Relaxed surfaces of TiHf3 (P-6m2)

Miller indices refer to the conventional cell with roughly a = 3.1 Å, c = 9.9 Å. A slab's termination, or an adsorbate's site, needn't be the most stable one. Unless it was free, the lattice is the bulk crystal's, which may come from another functional.

A (10-12) slab (12 Hf and 4 Ti atoms), relaxed in r2SCAN with the first 8 atoms held:
16
Lattice="3.1489 0 0 0 11.265 0 0 0 22.5996" pbc="T T F"
Hf 1.574 1.619 6.353
Hf 0 7.36 6.413
Hf 0 4.213 6.747
Ti 1.574 9.738 6.965
Hf 0 0.317 8.636
Hf 1.574 6.107 8.724
Hf 1.574 2.992 9.077
Ti 0 8.624 9.077
Hf 0 4.705 11.132
Hf 1.574 10.23 11.079
Hf 0 1.616 11.535
Ti 1.574 7.251 11.482
Hf 0 9.002 13.372
Hf 1.574 3.507 13.455
Ti 0 6.054 13.645
Hf 1.574 0.328 13.832

A (10-12) slab (12 Hf and 4 Ti atoms), relaxed in r2SCAN with the first 8 atoms held:
16
Lattice="3.1489 0 0 0 11.265 0 0 0 22.5996" pbc="T T F"
Hf 1.574 0.382 6.325
Ti 0 6.096 6.465
Hf 1.574 3.549 6.688
Hf 0 9.057 6.757
Hf 0 1.672 8.636
Ti 1.574 7.304 8.636
Hf 0 4.787 8.99
Hf 1.574 10.261 9.077
Ti 0 8.625 11.015
Hf 1.574 3.069 11.104
Hf 1.574 6.152 11.444
Hf 0 0.417 11.461
Ti 1.574 9.793 13.101
Hf 0 4.255 13.431
Hf 0 7.433 13.715
Hf 1.574 1.643 13.783

A (10-12) slab with Cl added as an adsorbate (1 Cl, 24 Hf and 8 Ti atoms), relaxed in r2SCAN with the first 16 atoms held:
33
Lattice="6.2977 0 0 0 11.265 0 0 0 22.5996" pbc="T T F"
Hf 1.574 1.619 6.353
Hf 4.723 1.619 6.353
Hf 0 7.36 6.413
Hf 3.149 7.36 6.413
Hf 0 4.213 6.747
Hf 3.149 4.213 6.747
Ti 1.574 9.738 6.965
Ti 4.723 9.738 6.965
Hf 0 0.317 8.636
Hf 3.149 0.317 8.636
Hf 1.574 6.107 8.724
Hf 4.723 6.107 8.724
Hf 1.574 2.992 9.077
Hf 4.723 2.992 9.077
Ti 0 8.624 9.077
Ti 3.149 8.624 9.077
Hf 1.575 10.199 11.076
Hf 4.724 10.228 11.06
Hf 3.15 4.697 11.164
Hf 6.297 4.696 11.165
Hf 0.013 1.608 11.516
Hf 3.136 1.609 11.515
Ti 1.571 7.233 11.528
Ti 4.721 7.274 11.457
Hf 1.576 3.435 13.435
Hf 4.722 3.472 13.415
Hf 3.194 9.009 13.36
Hf 6.254 9.008 13.36
Ti 3.23 6.097 13.684
Ti 6.207 6.098 13.683
Hf 1.574 0.335 13.817
Hf 4.723 0.331 13.836
Cl 1.566 5.339 15.345

A (10-12) slab with Cl added as an adsorbate (1 Cl, 24 Hf and 8 Ti atoms), relaxed in r2SCAN with the first 16 atoms held:
33
Lattice="6.2977 0 0 0 11.265 0 0 0 22.5996" pbc="T T F"
Hf 1.574 1.619 6.353
Hf 4.723 1.619 6.353
Hf 0 7.36 6.413
Hf 3.149 7.36 6.413
Hf 0 4.213 6.747
Hf 3.149 4.213 6.747
Ti 1.574 9.738 6.965
Ti 4.723 9.738 6.965
Hf 0 0.317 8.636
Hf 3.149 0.317 8.636
Hf 1.574 6.107 8.724
Hf 4.723 6.107 8.724
Hf 1.574 2.992 9.077
Hf 4.723 2.992 9.077
Ti 0 8.624 9.077
Ti 3.149 8.624 9.077
Hf 0.005 4.711 11.143
Hf 3.144 4.711 11.143
Hf 1.574 10.244 11.075
Hf 4.723 10.215 11.09
Ti 1.574 7.275 11.401
Hf 3.154 1.623 11.528
Hf 6.292 1.623 11.528
Ti 4.723 7.239 11.533
Hf 3.188 9.021 13.449
Hf 6.259 9.021 13.449
Hf 1.574 3.496 13.458
Hf 4.723 3.517 13.451
Ti 0.063 6.056 13.679
Ti 3.086 6.056 13.679
Hf 1.574 0.341 13.795
Hf 4.723 0.335 13.856
Cl 1.574 7.556 15.213

A (10-12) slab with Cl added as an adsorbate (1 Cl, 24 Hf and 8 Ti atoms), relaxed in r2SCAN with the first 16 atoms held:
33
Lattice="6.2977 0 0 0 11.265 0 0 0 22.5996" pbc="T T F"
Hf 1.574 0.382 6.325
Hf 4.723 0.382 6.325
Ti 0 6.096 6.465
Ti 3.149 6.096 6.465
Hf 1.574 3.549 6.688
Hf 4.723 3.549 6.688
Hf 0 9.057 6.757
Hf 3.149 9.057 6.757
Hf 0 1.672 8.636
Hf 3.149 1.672 8.636
Ti 1.574 7.304 8.636
Ti 4.723 7.304 8.636
Hf 0 4.787 8.99
Hf 3.149 4.787 8.99
Hf 1.574 10.261 9.077
Hf 4.723 10.261 9.077
Ti 0.001 8.649 10.982
Ti 3.149 8.603 10.994
Hf 1.567 3.072 11.134
Hf 4.73 3.072 11.135
Hf 3.148 0.403 11.424
Hf 1.551 6.154 11.443
Hf 4.748 6.154 11.443
Hf 6.296 0.405 11.528
Ti 1.721 9.784 13.087
Ti 4.577 9.784 13.087
Hf 0 4.336 13.406
Hf 3.148 4.264 13.39
Hf 0.001 7.448 13.656
Hf 1.635 1.575 13.8
Hf 4.66 1.575 13.8
Hf 3.149 7.415 13.763
Cl 6.296 2.418 15.589

A (10-12) slab with OH added as an adsorbate (1 H, 24 Hf, 1 O and 8 Ti atoms), relaxed in r2SCAN with the first 16 atoms held:
34
Lattice="6.2977 0 0 0 11.265 0 0 0 22.5996" pbc="T T F"
Hf 1.574 1.619 6.353
Hf 4.723 1.619 6.353
Hf 0 7.36 6.413
Hf 3.149 7.36 6.413
Hf 0 4.213 6.747
Hf 3.149 4.213 6.747
Ti 1.574 9.738 6.965
Ti 4.723 9.738 6.965
Hf 0 0.317 8.636
Hf 3.149 0.317 8.636
Hf 1.574 6.107 8.724
Hf 4.723 6.107 8.724
Hf 1.574 2.992 9.077
Hf 4.723 2.992 9.077
Ti 0 8.624 9.077
Ti 3.149 8.624 9.077
Hf 1.574 10.209 11.078
Hf 4.724 10.221 11.068
Hf 0.002 4.701 11.17
Hf 3.147 4.703 11.169
Hf 0.008 1.602 11.512
Hf 3.14 1.604 11.511
Ti 1.57 7.249 11.509
Ti 4.724 7.273 11.462
Hf 4.72 3.465 13.408
Hf 3.185 9.01 13.371
Hf 6.26 9.01 13.371
Hf 1.578 3.463 13.461
Ti 3.178 6.093 13.687
Ti 6.261 6.092 13.684
Hf 1.573 0.334 13.827
Hf 4.722 0.337 13.836
O 1.569 5.329 14.752
H 1.573 5.239 15.715

A (10-12) slab with OH added as an adsorbate (1 H, 24 Hf, 1 O and 8 Ti atoms), relaxed in r2SCAN with the first 16 atoms held:
34
Lattice="6.2977 0 0 0 11.265 0 0 0 22.5996" pbc="T T F"
Hf 1.574 0.382 6.325
Hf 4.723 0.382 6.325
Ti 0 6.096 6.465
Ti 3.149 6.096 6.465
Hf 1.574 3.549 6.688
Hf 4.723 3.549 6.688
Hf 0 9.057 6.757
Hf 3.149 9.057 6.757
Hf 0 1.672 8.636
Hf 3.149 1.672 8.636
Ti 1.574 7.304 8.636
Ti 4.723 7.304 8.636
Hf 0 4.787 8.99
Hf 3.149 4.787 8.99
Hf 1.574 10.261 9.077
Hf 4.723 10.261 9.077
Ti 3.153 8.634 11.046
Ti 6.292 8.632 11.045
Hf 1.575 3.066 11.101
Hf 4.724 3.085 11.104
Hf 3.169 0.432 11.45
Hf 6.28 0.431 11.446
Hf 1.574 6.131 11.43
Hf 4.722 6.157 11.483
Ti 1.566 9.784 13.045
Ti 4.731 9.841 13.077
Hf 0.036 4.249 13.432
Hf 3.115 4.25 13.431
Hf 4.725 1.612 13.742
Hf 1.575 1.609 13.784
Hf 0.04 7.381 13.756
Hf 3.106 7.383 13.754
O 4.72 8.349 14.8
H 4.72 8.785 15.66

A (10-12) slab with OH added as an adsorbate (1 H, 24 Hf, 1 O and 8 Ti atoms), relaxed in r2SCAN with the first 16 atoms held:
34
Lattice="6.2977 0 0 0 11.265 0 0 0 22.5996" pbc="T T F"
Hf 1.574 1.619 6.353
Hf 4.723 1.619 6.353
Hf 0 7.36 6.413
Hf 3.149 7.36 6.413
Hf 0 4.213 6.747
Hf 3.149 4.213 6.747
Ti 1.574 9.738 6.965
Ti 4.723 9.738 6.965
Hf 0 0.317 8.636
Hf 3.149 0.317 8.636
Hf 1.574 6.107 8.724
Hf 4.723 6.107 8.724
Hf 1.574 2.992 9.077
Hf 4.723 2.992 9.077
Ti 0 8.624 9.077
Ti 3.149 8.624 9.077
Hf 0 4.677 11.137
Hf 3.149 4.717 11.135
Hf 1.571 10.23 11.101
Hf 4.727 10.229 11.101
Hf 3.149 1.648 11.514
Ti 1.53 7.246 11.464
Ti 4.766 7.246 11.464
Hf 0 1.616 11.574
Hf 0.001 8.958 13.344
Hf 3.149 8.989 13.302
Hf 1.607 3.503 13.459
Hf 4.692 3.504 13.459
Ti 0 6.076 13.61
Ti 3.148 6.065 13.658
Hf 1.615 0.375 13.859
Hf 4.682 0.375 13.858
O 0 10.743 14.974
H 6.296 10.419 15.884

A (0001) slab (3 Hf and 1 Ti atoms), relaxed in r2SCAN with the first 2 atoms held:
4
Lattice="3.1489 0 0 -1.5744 2.727 0 0 0 22.3022" pbc="T T F"
Hf 0 0 6.41
Hf 0 1.818 8.804
Ti 0 0 11.306
Hf 0 1.818 13.525

A (0001) slab with Cl added as an adsorbate (1 Cl, 12 Hf and 4 Ti atoms), relaxed in r2SCAN with the first 8 atoms held:
17
Lattice="6.2977 0 0 -3.1489 5.454 0 0 0 22.3022" pbc="T T F"
Hf 0 0 6.41
Hf 3.149 0 6.41
Hf -1.574 2.727 6.41
Hf 1.574 2.727 6.41
Hf 0 1.818 8.804
Hf 3.149 1.818 8.804
Hf -1.574 4.545 8.804
Hf 1.574 4.545 8.804
Ti 1.574 2.727 11.247
Ti 3.172 0.014 11.325
Ti 6.274 0.014 11.325
Ti 4.723 2.699 11.325
Hf 0.067 1.857 13.544
Hf 3.082 1.856 13.544
Hf -1.575 4.545 13.49
Hf 1.574 4.468 13.544
Cl 4.723 0.909 15.384

A (0001) slab with Cl added as an adsorbate (1 Cl, 12 Hf and 4 Ti atoms), relaxed in r2SCAN with the first 8 atoms held:
17
Lattice="6.2977 0 0 -3.1489 5.454 0 0 0 22.3022" pbc="T T F"
Hf 0 1.818 6.395
Hf 3.149 1.818 6.395
Hf -1.574 4.545 6.395
Hf 1.574 4.545 6.395
Ti 0 0 8.624
Ti 3.149 0 8.624
Ti -1.574 2.727 8.624
Ti 1.574 2.727 8.624
Hf 0 1.832 11.135
Hf 3.148 1.818 11.063
Hf -1.562 4.538 11.135
Hf 1.564 4.539 11.136
Hf 0.001 0.001 13.467
Hf 3.15 0.086 13.52
Hf 1.65 2.685 13.52
Hf 4.649 2.684 13.519
Cl -0.001 3.636 15.353

A (0001) slab with OH added as an adsorbate (1 H, 12 Hf, 1 O and 4 Ti atoms), relaxed in r2SCAN with the first 8 atoms held:
18
Lattice="6.2977 0 0 -3.1489 5.454 0 0 0 22.3022" pbc="T T F"
Hf 0 0 6.41
Hf 3.149 0 6.41
Hf -1.574 2.727 6.41
Hf 1.574 2.727 6.41
Hf 0 1.818 8.804
Hf 3.149 1.818 8.804
Hf -1.574 4.545 8.804
Hf 1.574 4.545 8.804
Ti 3.177 0.016 11.315
Ti 6.269 0.016 11.315
Ti 1.574 2.728 11.28
Ti 4.723 2.694 11.314
Hf -1.575 4.544 13.463
Hf 0.03 1.835 13.563
Hf 3.119 1.835 13.563
Hf 1.574 4.51 13.564
O 4.723 0.909 14.814
H 4.722 0.909 15.778

A (0001) slab with OH added as an adsorbate (1 H, 12 Hf, 1 O and 4 Ti atoms), relaxed in r2SCAN with the first 8 atoms held:
18
Lattice="6.2977 0 0 -3.1489 5.454 0 0 0 22.3022" pbc="T T F"
Hf 0 1.818 6.395
Hf 3.149 1.818 6.395
Hf -1.574 4.545 6.395
Hf 1.574 4.545 6.395
Ti 0 0 8.624
Ti 3.149 0 8.624
Ti -1.574 2.727 8.624
Ti 1.574 2.727 8.624
Hf 0 1.819 11.098
Hf 3.149 1.835 11.126
Hf -1.589 4.537 11.125
Hf 1.589 4.537 11.125
Hf 0 5.453 13.438
Hf 0 0.041 13.533
Hf -1.539 2.707 13.536
Hf 1.539 2.708 13.536
O 3.149 3.636 14.777
H 3.148 3.64 15.741

A (11-20) slab (18 Hf and 6 Ti atoms), relaxed in r2SCAN:
24
Lattice="5.454 0 0 0 9.8567 0 0 0 22.8721" pbc="T T F"
Hf 1.963 2.31 7.606
Hf 5.287 4.928 7.56
Hf 1.963 7.547 7.606
Ti 5.353 0 7.828
Hf 2.699 4.928 9.049
Hf 4.523 2.427 9.098
Hf 4.523 7.43 9.098
Ti 2.856 0 9.196
Hf 1.817 2.38 10.633
Hf 1.817 7.477 10.633
Ti 5.425 0 10.656
Hf 5.406 4.928 10.658
Ti 2.698 0 12.216
Hf 4.544 2.38 12.239
Hf 2.679 4.928 12.214
Hf 4.544 7.477 12.239
Ti 0.129 0 13.677
Hf 1.796 2.427 13.774
Hf 5.426 4.928 13.823
Hf 1.796 7.43 13.774
Ti 2.626 0 15.044
Hf 4.69 2.31 15.266
Hf 2.56 4.928 15.312
Hf 4.69 7.547 15.266

A (11-20) slab with Cl added as an adsorbate (1 Cl, 36 Hf and 12 Ti atoms), relaxed in r2SCAN with the first 24 atoms held:
49
Lattice="-10.908 0 0 -5.454 -9.8567 0 0 0 22.8721" pbc="T T F"
Hf -11.075 -4.928 6.31
Hf -5.621 -4.928 6.31
Hf -14.399 -7.547 6.356
Hf -8.945 -7.547 6.356
Hf -8.945 -2.31 6.356
Hf -3.491 -2.31 6.356
Ti -5.555 0 6.578
Ti -0.101 0 6.578
Hf -11.839 -7.43 7.848
Hf -6.385 -7.43 7.848
Hf -8.208 -4.928 7.799
Hf -2.754 -4.928 7.799
Hf -11.839 -2.427 7.848
Hf -6.385 -2.427 7.848
Ti -8.051 0 7.946
Ti -2.597 0 7.946
Hf -14.544 -7.477 9.383
Hf -9.09 -7.477 9.383
Hf -10.956 -4.928 9.408
Hf -5.502 -4.928 9.408
Hf -9.09 -2.38 9.383
Hf -3.637 -2.38 9.383
Ti -5.482 0 9.406
Ti -0.029 0 9.406
Hf -6.381 -7.388 10.939
Hf -11.835 -2.469 10.939
Ti -2.594 0 10.899
Hf -11.817 -7.435 10.966
Hf -8.284 -4.907 10.975
Hf -2.83 -4.949 10.974
Hf -6.363 -2.422 10.966
Ti -7.827 0 11.859
Ti -5.045 0 12.146
Ti -0.087 0 12.336
Hf -14.655 -7.438 12.526
Hf -9.037 -7.412 12.546
Hf -9.201 -2.419 12.526
Hf -3.583 -2.444 12.546
Hf -10.984 -4.968 12.602
Hf -5.53 -4.889 12.602
Ti -2.85 0 13.798
Hf -11.991 -8.176 13.852
Hf -6.538 -1.681 13.852
Hf -6.234 -7.49 14.004
Hf -11.689 -2.367 14.004
Hf -2.911 -5.006 14.068
Hf -8.365 -4.85 14.068
Ti -9.176 0 14.282
Cl -7.159 0 15.811

A (11-20) slab with Cl added as an adsorbate (1 Cl, 36 Hf and 12 Ti atoms), relaxed in r2SCAN with the first 24 atoms held:
49
Lattice="-10.908 0 0 -5.454 -9.8567 0 0 0 22.8721" pbc="T T F"
Hf -11.075 -4.928 6.31
Hf -5.621 -4.928 6.31
Hf -14.399 -7.547 6.356
Hf -8.945 -7.547 6.356
Hf -8.945 -2.31 6.356
Hf -3.491 -2.31 6.356
Ti -5.555 0 6.578
Ti -0.101 0 6.578
Hf -11.839 -7.43 7.848
Hf -6.385 -7.43 7.848
Hf -8.208 -4.928 7.799
Hf -2.754 -4.928 7.799
Hf -11.839 -2.427 7.848
Hf -6.385 -2.427 7.848
Ti -8.051 0 7.946
Ti -2.597 0 7.946
Hf -14.544 -7.477 9.383
Hf -9.09 -7.477 9.383
Hf -10.956 -4.928 9.408
Hf -5.502 -4.928 9.408
Hf -9.09 -2.38 9.383
Hf -3.637 -2.38 9.383
Ti -5.482 0 9.406
Ti -0.029 0 9.406
Ti -8.206 -0.001 10.946
Hf -11.808 -7.466 10.99
Hf -6.368 -7.48 10.971
Hf -8.229 -4.943 10.966
Hf -2.774 -4.926 10.965
Hf -11.821 -2.384 10.985
Hf -6.358 -2.363 11.001
Ti -2.768 -0.009 10.972
Ti -10.803 -9.848 12.45
Ti -10.786 -0.001 12.402
Hf -14.565 -7.437 12.498
Hf -9.101 -7.431 12.542
Hf -5.48 -4.939 12.537
Hf -9.117 -2.425 12.493
Hf -10.943 -4.923 12.608
Hf -3.655 -2.427 12.56
Ti -8.283 -9.855 13.8
Ti -8.289 -0.003 13.759
Hf -11.68 -7.527 14.02
Hf -6.207 -7.542 13.982
Hf -11.681 -2.28 14.009
Hf -2.9 -4.966 14.06
Hf -6.306 -2.327 14.111
Hf -8.247 -4.908 14.164
Cl -7.324 -3.579 16.185

A (11-20) slab with Cl added as an adsorbate (1 Cl, 36 Hf and 12 Ti atoms), relaxed in r2SCAN with the first 24 atoms held:
49
Lattice="-10.908 0 0 -5.454 -9.8567 0 0 0 22.8721" pbc="T T F"
Hf -11.075 -4.928 6.31
Hf -5.621 -4.928 6.31
Hf -14.399 -7.547 6.356
Hf -8.945 -7.547 6.356
Hf -8.945 -2.31 6.356
Hf -3.491 -2.31 6.356
Ti -5.555 0 6.578
Ti -0.101 0 6.578
Hf -11.839 -7.43 7.848
Hf -6.385 -7.43 7.848
Hf -8.208 -4.928 7.799
Hf -2.754 -4.928 7.799
Hf -11.839 -2.427 7.848
Hf -6.385 -2.427 7.848
Ti -8.051 0 7.946
Ti -2.597 0 7.946
Hf -14.544 -7.477 9.383
Hf -9.09 -7.477 9.383
Hf -10.956 -4.928 9.408
Hf -5.502 -4.928 9.408
Hf -9.09 -2.38 9.383
Hf -3.637 -2.38 9.383
Ti -5.482 0 9.406
Ti -0.029 0 9.406
Hf -11.814 -7.476 10.982
Hf -6.358 -7.483 10.99
Hf -8.226 -4.928 10.961
Hf -2.785 -4.928 10.964
Hf -11.814 -2.381 10.982
Hf -6.358 -2.374 10.99
Ti -8.21 0 10.96
Ti -2.756 0 10.96
Ti -10.781 -9.845 12.421
Ti -10.781 -0.011 12.421
Hf -14.562 -7.434 12.524
Hf -9.099 -7.421 12.526
Hf -9.099 -2.435 12.526
Hf -3.654 -2.423 12.524
Hf -10.968 -4.928 12.578
Hf -5.496 -4.928 12.572
Ti -8.271 -9.851 13.782
Ti -8.271 -0.006 13.782
Hf -6.219 -7.566 14.007
Hf -11.669 -7.542 14.016
Hf -11.669 -2.315 14.016
Hf -6.219 -2.29 14.007
Hf -2.902 -4.928 14.062
Hf -8.336 -4.928 14.245
Cl -8.541 -4.928 16.61

A (11-20) slab with OH added as an adsorbate (1 H, 36 Hf, 1 O and 12 Ti atoms), relaxed in r2SCAN with the first 24 atoms held:
50
Lattice="-10.908 0 0 -5.454 -9.8567 0 0 0 22.8721" pbc="T T F"
Hf -11.075 -4.928 6.31
Hf -5.621 -4.928 6.31
Hf -14.399 -7.547 6.356
Hf -8.945 -7.547 6.356
Hf -8.945 -2.31 6.356
Hf -3.491 -2.31 6.356
Ti -5.555 0 6.578
Ti -0.101 0 6.578
Hf -11.839 -7.43 7.848
Hf -6.385 -7.43 7.848
Hf -8.208 -4.928 7.799
Hf -2.754 -4.928 7.799
Hf -11.839 -2.427 7.848
Hf -6.385 -2.427 7.848
Ti -8.051 0 7.946
Ti -2.597 0 7.946
Hf -14.544 -7.477 9.383
Hf -9.09 -7.477 9.383
Hf -10.956 -4.928 9.408
Hf -5.502 -4.928 9.408
Hf -9.09 -2.38 9.383
Hf -3.637 -2.38 9.383
Ti -5.482 0 9.406
Ti -0.029 0 9.406
Hf -6.386 -7.389 10.94
Hf -11.84 -2.468 10.94
Ti -2.6 0 10.898
Hf -11.814 -7.426 10.967
Hf -8.284 -4.912 10.979
Hf -2.83 -4.944 10.979
Hf -6.36 -2.43 10.967
Ti -7.859 0 11.785
Ti -5.05 0 12.139
Ti -0.101 0 12.333
Hf -14.66 -7.441 12.518
Hf -9.206 -2.416 12.518
Hf -9.034 -7.415 12.558
Hf -10.98 -4.962 12.602
Hf -5.526 -4.894 12.602
Hf -3.58 -2.442 12.558
Hf -12.026 -8.24 13.85
Hf -6.572 -1.617 13.85
Ti -2.846 0 13.797
Hf -6.23 -7.49 14.009
Hf -11.684 -2.367 14.009
Hf -2.902 -5.02 14.066
Hf -8.356 -4.836 14.066
Ti -9.154 0 14.25
O -7.27 0 15.257
H -7.16 0 16.215

A (11-20) slab (36 Hf and 12 Ti atoms), relaxed in r2SCAN with the first 24 atoms held:
48
Lattice="-10.908 0 0 -5.454 -9.8567 0 0 0 22.8721" pbc="T T F"
Hf -11.075 -4.928 6.31
Hf -5.621 -4.928 6.31
Hf -14.399 -7.547 6.356
Hf -8.945 -7.547 6.356
Hf -8.945 -2.31 6.356
Hf -3.491 -2.31 6.356
Ti -5.555 0 6.578
Ti -0.101 0 6.578
Hf -11.839 -7.43 7.848
Hf -6.385 -7.43 7.848
Hf -8.208 -4.928 7.799
Hf -2.754 -4.928 7.799
Hf -11.839 -2.427 7.848
Hf -6.385 -2.427 7.848
Ti -8.051 0 7.946
Ti -2.597 0 7.946
Hf -14.544 -7.477 9.383
Hf -9.09 -7.477 9.383
Hf -10.956 -4.928 9.408
Hf -5.502 -4.928 9.408
Hf -9.09 -2.38 9.383
Hf -3.637 -2.38 9.383
Ti -5.482 0 9.406
Ti -0.029 0 9.406
Hf -6.387 -7.396 10.946
Hf -11.841 -2.461 10.946
Ti -2.604 0 10.904
Hf -11.811 -7.436 10.961
Hf -8.284 -4.911 10.981
Hf -2.83 -4.945 10.981
Hf -6.357 -2.42 10.961
Ti -7.864 0 11.785
Ti -5.051 0 12.127
Ti -0.1 0 12.391
Hf -14.668 -7.432 12.512
Hf -9.038 -7.413 12.549
Hf -9.214 -2.425 12.511
Hf -3.584 -2.444 12.549
Hf -10.999 -4.963 12.601
Hf -5.545 -4.893 12.601
Hf -12.018 -8.239 13.826
Hf -6.564 -1.618 13.826
Ti -2.871 0 13.811
Hf -6.242 -7.472 14.019
Hf -11.695 -2.385 14.019
Hf -2.945 -5.01 14.076
Hf -8.401 -4.846 14.076
Ti -9.074 0 14.216
